Relaxed structures from a DFT study of interstitial H in amorphous In-Ga-Zn oxide (In:Ga:Zn = 3:1:2)

They can include metastable forms and reference structures, such as a clean host or a free molecule. Learned potentials proposed many of the starting structures, and made any amorphous part.

A periodic cell (Ga12HIn36O96Zn24, charge -1), relaxed in r2SCAN:
169
Lattice="13.0442 0 0 0 13.0442 0 0 0 13.0442" pbc="T T T"
O 11.76 9.947 0.043
O 8.925 9.675 0.119
O 3.24 0.08 0.23
O 5.76 1.356 0.288
In 2.244 11.276 0.547
O 1.224 7.961 0.669
Ga 12.106 1.421 0.784
O 8.978 1.641 0.755
In 7.539 0.165 0.883
O 0.831 1.778 0.903
O 9.729 4.202 1.037
O 6.723 4.391 0.997
O 8.265 6.93 1.008
In 10.27 11.226 0.974
O 3.743 5.641 1.219
O 11.769 12.717 1.155
Ga 7.989 8.681 1.336
O 6.133 8.999 1.399
O 3.431 2.477 1.591
Zn 5.314 7.079 1.599
O 4.254 11.276 1.579
In 10.086 6.125 1.802
In 12.788 9.051 1.754
In 4.507 0.541 1.94
Ga 9.545 2.705 2.122
In 2.268 6.945 2.147
O 8.66 11.912 2.061
O 1.165 10.94 2.316
O 11.377 2.289 2.35
Zn 4.135 4.125 2.377
O 11.234 7.746 2.5
O 11.341 10.388 2.711
O 6.393 0.26 2.791
In 1.841 1.825 2.778
O 3.876 8.076 2.853
O 8.514 9.079 3.038
In 4.771 9.94 3.001
In 12.44 12.097 3.03
In 7.216 4.695 3.128
O 11.565 5.185 3.223
O 0.955 3.58 3.393
O 5.943 6.505 3.407
O 0.876 8.037 3.414
O 8.344 2.849 3.454
Ga 12.152 3.513 3.52
O 5.508 3.499 3.576
O 8.751 6.03 3.616
O 2.901 5.557 3.728
O 0.754 0.395 3.805
O 3.401 0.599 3.823
Zn 10.312 9.205 3.902
In 7.893 11.466 3.891
Zn 2.237 11.998 3.996
In 12.317 6.858 4.173
In 7.187 7.996 4.228
In 6.851 1.643 4.32
O 6.32 10.181 4.319
O 3.428 10.504 4.515
Zn 1.888 9.218 4.668
O 11.359 12.74 4.674
Ga 1.813 4.481 4.772
In 4.154 6.929 4.829
O 7.947 0.038 5.237
O 9.265 10.448 5.209
O 12.026 2.971 5.279
O 11.557 8.459 5.292
Zn 5.025 3.949 5.43
O 3.005 3.35 5.546
O 0.483 5.529 5.612
Zn 8.848 5.707 5.562
In 12.613 1.032 5.676
O 7.355 4.426 5.659
O 1.085 10.788 5.692
O 2.591 7.89 5.849
O 5.465 8.251 5.827
O 5.613 2.076 6.011
O 8.077 7.609 6.017
In 3.485 1.351 6.059
In 4.684 10.236 6.247
In 10.329 12.016 6.27
O 4.825 5.602 6.449
O 1.435 0.615 6.475
Zn 12.73 9.68 6.526
Zn 12.099 4.395 6.579
O 10.534 5.733 6.582
O 3.755 12.238 6.836
Zn 1.267 6.937 6.854
In 8.235 9.619 6.919
Zn 11.031 7.577 7.024
Ga 1.883 11.911 6.979
Zn 7.489 12.616 7.107
O 6.424 11.006 7.158
O 11.188 0.697 7.275
In 7.224 3.204 7.317
In 6.376 6.984 7.38
O 11.823 11.051 7.538
O 12.886 8.04 7.618
O 9.07 11.435 7.824
O 7.851 1.252 7.935
O 9.813 8.647 8.014
Zn 9.889 1.786 8.1
Zn 3.923 5.373 8.147
O 3.51 1.623 8.209
O 9.119 3.541 8.223
O 8.12 6.082 8.3
O 4.064 9.73 8.277
Ga 10.05 5.115 8.354
O 2.224 6.431 8.438
O 11.784 4.195 8.451
O 7.143 8.71 8.542
O 1.37 11.708 8.709
Zn 12.561 12.616 8.686
Zn 4.273 12.992 8.687
Zn 3.325 8.029 8.838
O 6.169 4.006 8.937
O 4.99 6.897 9.092
In 10.529 10.359 9.096
In 5.886 10.4 9.204
O 0.036 1.321 9.283
O 3.098 4.046 9.267
Ga 8.694 7.7 9.367
In 1.913 2.113 9.473
Zn 0.112 8.078 9.544
O 10.29 6.499 9.628
Zn 7.425 5.122 9.917
O 7.308 11.873 9.913
In 7.653 0.906 10.02
O 5.582 1.047 9.969
In 4.716 2.952 9.974
O 9.734 1.371 10.107
In 12.032 2.879 10.137
O 1.919 8.723 10.147
In 1.628 5.324 10.193
In 2.43 10.731 10.243
O 4.247 11.763 10.209
O 11.45 11.992 10.319
O 11.895 9.281 10.401
O 9.18 9.356 10.482
O 12.994 6.451 10.629
Zn 5.872 7.579 10.732
O 0.878 3.477 10.774
O 7.686 6.916 10.8
O 3.22 1.703 11.121
O 10.787 4.161 11.139
Ga 11.306 5.915 11.091
O 6.109 9.496 11.155
Ga 10.533 0.205 11.294
In 7.945 10.752 11.528
Zn 12.589 10.782 11.475
O 7.528 2.403 11.571
H 8.043 4.687 11.567
O 2.865 6.293 11.567
In 4.753 0.177 11.734
O 1.221 11.528 11.783
O 4.97 3.947 11.86
Zn 2.163 8.076 12.018
In 10.502 8.64 11.976
O 11.36 1.664 12.15
In 9.403 3.108 12.239
O 9.32 12.271 12.29
O 3.236 9.768 12.4
Ga 4.235 5.529 12.461
O 5.575 6.801 12.615
O 10.795 6.75 12.649
Zn 7.453 5.917 12.659
O 6.384 11.87 12.668
Zn 2.373 1.873 12.825
Ga 6.303 3.072 12.854
In 5.181 10.127 12.931

A periodic cell (Ga12HIn36O96Zn24, charge -1), relaxed in HSE06:
169
Lattice="13.0442 0 0 0 13.0442 0 0 0 13.0442" pbc="T T T"
O 8.915 9.671 0.125
O 11.739 9.939 0.052
O 3.248 0.074 0.227
O 5.752 1.365 0.271
In 2.267 11.27 0.55
O 1.229 7.97 0.681
Ga 12.085 1.41 0.787
O 8.955 1.635 0.753
In 7.517 0.171 0.903
O 0.811 1.762 0.898
O 9.737 4.19 1.024
O 6.737 4.39 0.982
O 8.294 6.931 1.006
In 10.254 11.222 0.982
O 3.749 5.668 1.225
O 11.739 12.714 1.18
Ga 7.996 8.671 1.351
O 6.141 9.003 1.402
O 3.406 2.483 1.592
Zn 5.321 7.092 1.61
O 4.268 11.285 1.583
In 12.768 9.026 1.74
In 10.089 6.102 1.816
In 4.496 0.566 1.929
Ga 9.529 2.702 2.113
O 8.633 11.895 2.061
In 2.279 6.971 2.154
O 11.362 2.296 2.343
O 1.187 10.968 2.314
Zn 4.101 4.135 2.386
O 11.239 7.726 2.49
O 11.35 10.373 2.703
O 6.37 0.306 2.773
In 1.819 1.809 2.763
O 3.88 8.091 2.871
In 4.76 9.955 3.003
In 12.441 12.079 3.025
In 7.21 4.698 3.095
O 8.519 9.039 3.054
O 11.619 5.188 3.196
O 8.317 2.839 3.431
O 0.962 3.556 3.406
O 5.966 6.538 3.42
O 0.873 8.046 3.403
Ga 12.158 3.507 3.506
O 5.504 3.539 3.565
O 8.788 5.932 3.598
O 2.892 5.571 3.723
O 0.728 0.396 3.789
O 3.377 0.605 3.79
Zn 10.316 9.192 3.904
In 7.91 11.477 3.906
Zn 2.242 12.001 3.962
In 12.334 6.858 4.157
In 6.833 1.66 4.313
In 7.131 8.069 4.254
O 6.327 10.2 4.286
O 3.441 10.514 4.527
Zn 1.902 9.218 4.673
O 11.379 12.689 4.691
Ga 1.818 4.481 4.767
In 4.153 6.934 4.835
O 7.91 0.051 5.215
O 9.261 10.454 5.22
O 12.015 2.952 5.257
O 11.562 8.432 5.289
Zn 5.059 3.965 5.435
O 3.013 3.369 5.553
O 0.482 5.518 5.606
Zn 8.812 5.694 5.551
In 12.604 1.023 5.655
O 7.338 4.381 5.677
O 1.095 10.766 5.716
O 2.576 7.864 5.833
O 5.444 8.282 5.825
O 5.59 2.067 5.99
O 8.052 7.62 6.001
In 3.47 1.376 6.066
In 4.683 10.264 6.261
In 10.373 11.979 6.296
O 1.428 0.612 6.44
O 4.838 5.631 6.449
Zn 12.743 9.661 6.547
Zn 12.08 4.385 6.551
O 10.512 5.718 6.579
O 3.75 12.255 6.834
Zn 1.266 6.918 6.864
In 8.249 9.618 6.932
Zn 11.03 7.559 7.021
Ga 1.883 11.922 6.97
Zn 7.506 12.612 7.084
O 6.433 11.001 7.155
O 11.199 0.685 7.268
In 7.222 3.191 7.336
In 6.368 7.015 7.382
O 12.884 8.022 7.627
O 11.829 11.025 7.564
O 9.086 11.424 7.823
O 7.833 1.246 7.939
O 9.815 8.64 8.019
Zn 9.88 1.762 8.109
O 3.476 1.626 8.209
O 9.109 3.529 8.231
Zn 3.941 5.39 8.159
Ga 10.053 5.089 8.341
O 8.095 6.091 8.281
O 4.087 9.748 8.278
O 11.77 4.161 8.427
O 2.237 6.441 8.45
O 7.152 8.722 8.539
O 1.381 11.726 8.703
Zn 12.568 12.628 8.707
Zn 4.251 13.005 8.693
Zn 3.334 8.048 8.847
O 6.162 3.989 8.94
O 4.999 6.923 9.092
In 10.536 10.341 9.11
In 5.899 10.406 9.204
O 0.047 1.338 9.307
O 3.115 4.057 9.279
Ga 8.693 7.684 9.355
In 1.919 2.132 9.489
O 10.274 6.465 9.613
Zn 0.119 8.08 9.557
Zn 7.428 5.118 9.898
O 7.299 11.876 9.924
In 7.637 0.906 10.018
O 5.571 1.061 9.981
In 4.713 2.962 9.995
O 9.711 1.332 10.099
In 12.056 2.905 10.132
In 1.652 5.341 10.203
O 1.932 8.75 10.156
In 2.422 10.754 10.241
O 4.232 11.776 10.217
O 11.455 11.985 10.322
O 11.889 9.272 10.414
O 9.182 9.359 10.487
O 12.991 6.428 10.598
Zn 5.893 7.596 10.741
O 0.89 3.503 10.759
O 7.692 6.909 10.789
O 3.215 1.712 11.126
O 10.804 4.149 11.146
Ga 11.303 5.911 11.077
O 6.114 9.518 11.157
Ga 10.526 0.195 11.289
In 7.951 10.758 11.53
Zn 12.575 10.778 11.493
O 7.542 2.404 11.565
H 8.062 4.673 11.559
O 2.871 6.299 11.584
In 4.748 0.186 11.734
O 1.228 11.484 11.8
O 4.973 3.957 11.867
Zn 2.192 8.094 12.031
In 10.488 8.643 11.982
O 11.339 1.65 12.156
In 9.411 3.102 12.237
O 9.338 12.244 12.29
O 3.268 9.767 12.438
Ga 4.247 5.54 12.473
O 5.585 6.804 12.616
O 10.802 6.759 12.623
Zn 7.468 5.925 12.658
O 6.39 11.883 12.669
Zn 2.372 1.873 12.836
Ga 6.317 3.074 12.841
In 5.206 10.142 12.942

A periodic cell (Ga12HIn36O96Zn24, charge -1), relaxed in r2SCAN:
169
Lattice="13.0442 0 0 0 13.0442 0 0 0 13.0442" pbc="T T T"
O 11.823 10.027 0.077
O 3.371 0.086 0.202
O 8.982 9.643 0.245
O 8.888 1.817 0.339
O 5.912 1.471 0.413
In 2.233 11.356 0.518
Ga 12.193 1.44 0.707
O 1.25 8.031 0.747
In 7.619 0.22 0.868
O 0.93 1.748 0.868
O 9.509 4.394 0.856
In 10.311 11.238 1.048
O 8.234 6.912 1.071
O 11.751 12.792 1.22
O 6.28 4.477 1.27
O 3.642 5.652 1.318
Ga 7.98 8.655 1.422
O 6.128 8.991 1.472
O 3.498 2.44 1.61
O 4.197 11.26 1.631
Zn 5.308 7.042 1.683
Ga 9.48 2.828 1.781
In 10.126 6.161 1.785
In 12.807 9.121 1.817
In 4.55 0.507 1.954
O 11.318 2.437 2.118
O 8.773 12.083 2.133
Zn 4.451 4.044 2.163
In 2.232 6.955 2.244
O 1.156 11.049 2.312
O 11.224 7.812 2.525
O 6.42 0.192 2.82
In 1.869 1.876 2.79
O 11.364 10.441 2.798
O 3.882 8.052 2.924
O 8.515 9.135 3.101
In 4.704 9.942 3.065
In 12.402 12.197 3.111
O 8.324 2.832 3.205
In 7.272 4.764 3.163
O 11.592 5.225 3.175
O 0.903 3.616 3.349
Ga 12.093 3.513 3.432
O 5.987 6.55 3.509
O 0.835 8.085 3.491
O 5.57 3.537 3.687
O 8.848 6.016 3.67
O 3.389 0.581 3.823
O 0.727 0.494 3.854
O 2.753 5.685 3.92
In 7.874 11.493 3.866
Zn 2.204 12.001 3.934
Zn 10.295 9.272 3.986
In 6.848 1.703 4.231
In 12.266 6.891 4.2
In 7.109 8.14 4.307
O 6.301 10.206 4.313
O 3.348 10.495 4.552
Ga 1.674 4.494 4.796
Zn 1.804 9.238 4.753
O 11.318 12.8 4.77
In 4.14 6.925 4.9
O 7.936 0.088 5.248
O 11.961 3.003 5.208
O 9.214 10.532 5.287
Zn 4.722 3.832 5.395
O 11.46 8.432 5.372
O 2.825 3.278 5.542
Zn 8.952 5.874 5.597
O 0.378 5.544 5.708
O 0.958 10.796 5.705
In 12.546 1.098 5.776
O 7.528 4.412 5.768
O 5.537 2.055 5.91
O 5.439 8.242 5.916
In 3.423 1.268 6.048
H 6.708 4.895 5.987
O 8.057 7.657 6.049
O 2.651 8.02 5.979
O 4.959 5.52 6.395
In 4.46 10.1 6.371
In 10.157 12.216 6.355
O 1.375 0.624 6.545
Zn 11.948 4.365 6.58
Zn 12.589 9.746 6.58
O 10.492 5.713 6.791
O 3.644 12.132 6.81
Zn 1.29 6.977 6.889
Zn 7.172 12.463 6.863
In 8.231 9.641 7
Ga 1.772 11.896 6.997
Zn 11.047 7.568 7.158
O 6.313 10.766 7.165
O 11.035 0.872 7.356
In 7.145 2.686 7.376
In 6.399 7.052 7.476
O 12.899 8.089 7.647
O 11.68 11.144 7.567
O 8.908 11.56 7.907
O 6.332 0.596 8.095
O 9.8 8.674 8.092
O 3.612 1.561 8.19
Zn 9.898 2.236 8.217
Zn 4.106 5.251 8.163
O 8.156 6.113 8.3
O 11.372 3.755 8.371
O 2.32 6.349 8.389
O 3.981 9.698 8.469
Zn 4.514 12.939 8.479
Ga 9.904 5.128 8.575
O 6.028 3.943 8.722
O 7.178 8.675 8.678
O 1.28 11.62 8.719
Zn 12.51 12.632 8.727
Zn 3.305 7.939 8.962
O 5.021 6.856 9.14
O 0.11 1.315 9.24
In 10.453 10.397 9.158
O 3.179 3.989 9.274
In 5.865 10.306 9.292
In 2.021 2.038 9.427
O 8.992 3.791 9.511
Ga 8.698 7.654 9.494
Zn 0.127 8.131 9.579
In 7.666 0.554 9.667
O 10.352 6.531 9.749
Zn 7.358 4.922 9.826
In 4.796 2.928 10.074
O 7.285 11.652 10.062
O 4.366 11.882 10.143
In 1.745 5.304 10.18
O 1.907 8.751 10.198
In 2.525 10.77 10.2
O 9.47 1.355 10.312
In 12.18 2.818 10.26
O 11.356 12.017 10.335
O 11.902 9.336 10.425
O 0.014 6.407 10.519
O 9.178 9.28 10.592
O 6.206 1.533 10.788
O 1.027 3.438 10.753
O 7.686 6.678 10.842
Zn 5.902 7.481 10.827
O 3.337 1.598 11.055
Ga 11.425 5.933 11.182
O 6.103 9.404 11.271
Ga 10.447 0.187 11.383
O 11.135 4.152 11.424
Zn 12.624 10.854 11.45
O 2.857 6.376 11.576
In 7.93 10.636 11.698
O 1.26 11.598 11.729
In 4.917 0.185 11.753
In 9.305 3.231 11.75
O 7.409 4.077 11.814
O 11.549 1.527 12.02
O 4.659 3.886 12.035
In 10.591 8.683 12.039
Zn 2.139 8.144 12.069
O 3.235 9.848 12.369
O 9.301 12.208 12.392
Ga 4.135 5.567 12.56
Zn 7.438 5.892 12.717
O 5.532 6.777 12.694
O 10.927 6.811 12.718
Zn 2.516 1.882 12.799
O 6.388 11.85 12.787
Ga 6.185 3.229 12.939
In 5.155 10.108 13.016

A periodic cell (Ga12HIn36O96Zn24, charge -1), relaxed in HSE06:
169
Lattice="13.0442 0 0 0 13.0442 0 0 0 13.0442" pbc="T T T"
O 11.8 10.022 0.079
O 3.369 0.085 0.214
O 8.964 9.646 0.236
O 8.868 1.821 0.333
O 5.898 1.487 0.42
In 2.257 11.342 0.521
Ga 12.17 1.438 0.701
O 1.258 8.045 0.754
In 7.597 0.235 0.875
O 0.905 1.75 0.868
O 9.523 4.389 0.851
In 10.29 11.239 1.044
O 8.244 6.916 1.072
O 11.723 12.792 1.222
O 6.243 4.496 1.312
O 3.637 5.682 1.327
Ga 7.981 8.656 1.425
O 6.128 8.994 1.465
O 3.479 2.446 1.624
O 4.216 11.269 1.633
Zn 5.317 7.039 1.693
Ga 9.462 2.828 1.776
In 10.116 6.144 1.798
In 12.784 9.088 1.797
In 4.543 0.528 1.957
O 11.301 2.438 2.111
O 8.724 12.049 2.112
Zn 4.419 4.06 2.196
In 2.239 6.979 2.251
O 1.175 11.058 2.299
O 11.224 7.787 2.52
O 6.405 0.229 2.811
In 1.849 1.861 2.775
O 11.366 10.421 2.771
O 3.885 8.059 2.942
O 8.507 9.093 3.11
In 4.702 9.942 3.054
In 12.417 12.165 3.072
O 8.295 2.825 3.189
In 7.254 4.76 3.181
O 11.624 5.224 3.161
Ga 12.087 3.506 3.424
O 0.898 3.578 3.377
O 6 6.572 3.528
O 0.828 8.082 3.479
O 5.561 3.547 3.711
O 8.87 5.935 3.668
O 0.715 0.476 3.816
O 3.376 0.59 3.81
O 2.757 5.676 3.908
In 7.875 11.52 3.882
Zn 2.222 11.997 3.917
Zn 10.298 9.252 3.975
In 6.83 1.711 4.239
In 12.277 6.883 4.188
In 7.077 8.177 4.322
O 6.297 10.231 4.289
O 3.37 10.49 4.557
O 11.35 12.734 4.748
Ga 1.681 4.487 4.791
Zn 1.835 9.216 4.762
In 4.139 6.92 4.908
O 7.903 0.104 5.229
O 11.926 2.963 5.187
O 9.211 10.528 5.271
Zn 4.734 3.836 5.43
O 11.464 8.395 5.37
O 2.833 3.289 5.56
Zn 8.928 5.867 5.605
In 12.561 1.066 5.711
O 0.364 5.503 5.702
O 0.992 10.758 5.732
O 7.507 4.409 5.803
O 5.547 2.06 5.928
O 5.421 8.266 5.911
H 6.698 4.9 6.027
O 8.04 7.669 6.038
O 2.616 7.94 5.955
In 3.414 1.285 6.052
In 4.53 10.166 6.347
O 4.97 5.542 6.409
In 10.248 12.128 6.351
O 1.379 0.599 6.487
Zn 11.894 4.33 6.556
Zn 12.63 9.697 6.594
O 10.467 5.686 6.81
O 3.668 12.158 6.793
Zn 1.274 6.92 6.899
Zn 7.261 12.486 6.905
In 8.256 9.638 7.001
Ga 1.8 11.894 6.987
Zn 11.047 7.535 7.169
O 6.363 10.789 7.157
O 11.113 0.794 7.318
In 7.167 2.697 7.401
In 6.395 7.085 7.475
O 11.712 11.084 7.583
O 12.899 8.049 7.661
O 8.959 11.533 7.877
O 6.366 0.612 8.115
Zn 9.898 2.155 8.079
O 9.806 8.666 8.093
O 3.568 1.561 8.182
Zn 4.12 5.272 8.19
O 11.286 3.682 8.346
O 8.137 6.125 8.293
O 2.328 6.359 8.41
O 4.025 9.724 8.424
Zn 4.531 12.977 8.474
Ga 9.87 5.095 8.598
O 6.025 3.927 8.746
O 7.188 8.692 8.669
O 1.309 11.645 8.71
Zn 12.521 12.641 8.721
Zn 3.314 7.975 8.923
O 5.03 6.888 9.133
In 10.476 10.376 9.164
O 0.121 1.325 9.252
O 3.195 4.006 9.305
In 5.885 10.323 9.278
In 2.017 2.067 9.439
Ga 8.705 7.65 9.482
O 8.953 3.853 9.625
Zn 0.144 8.138 9.593
In 7.642 0.583 9.723
O 10.353 6.516 9.736
Zn 7.335 4.95 9.838
O 7.312 11.66 10.039
In 4.789 2.96 10.12
O 4.363 11.899 10.14
In 12.152 2.812 10.241
In 1.748 5.327 10.187
O 1.938 8.784 10.189
In 2.526 10.799 10.196
O 9.46 1.35 10.295
O 11.356 12.015 10.327
O 11.906 9.333 10.438
O 0.016 6.415 10.526
O 9.188 9.287 10.588
O 0.989 3.476 10.687
O 6.161 1.531 10.798
O 7.682 6.704 10.837
Zn 5.908 7.514 10.829
O 3.316 1.618 11.067
Ga 11.427 5.932 11.176
O 6.111 9.438 11.263
Ga 10.438 0.19 11.363
O 11.141 4.149 11.418
Zn 12.611 10.864 11.466
O 2.846 6.378 11.595
In 7.941 10.651 11.681
O 1.273 11.56 11.744
In 4.886 0.195 11.759
In 9.289 3.27 11.752
O 7.386 4.089 11.869
O 11.547 1.515 12.009
In 10.582 8.684 12.037
O 4.644 3.899 12.068
Zn 2.165 8.163 12.07
O 3.268 9.851 12.395
O 9.309 12.203 12.381
Ga 4.13 5.584 12.576
Zn 7.438 5.92 12.708
O 5.529 6.785 12.688
O 10.919 6.82 12.7
Zn 2.508 1.883 12.82
O 6.387 11.877 12.763
Ga 6.166 3.253 12.985
In 5.183 10.13 13.017
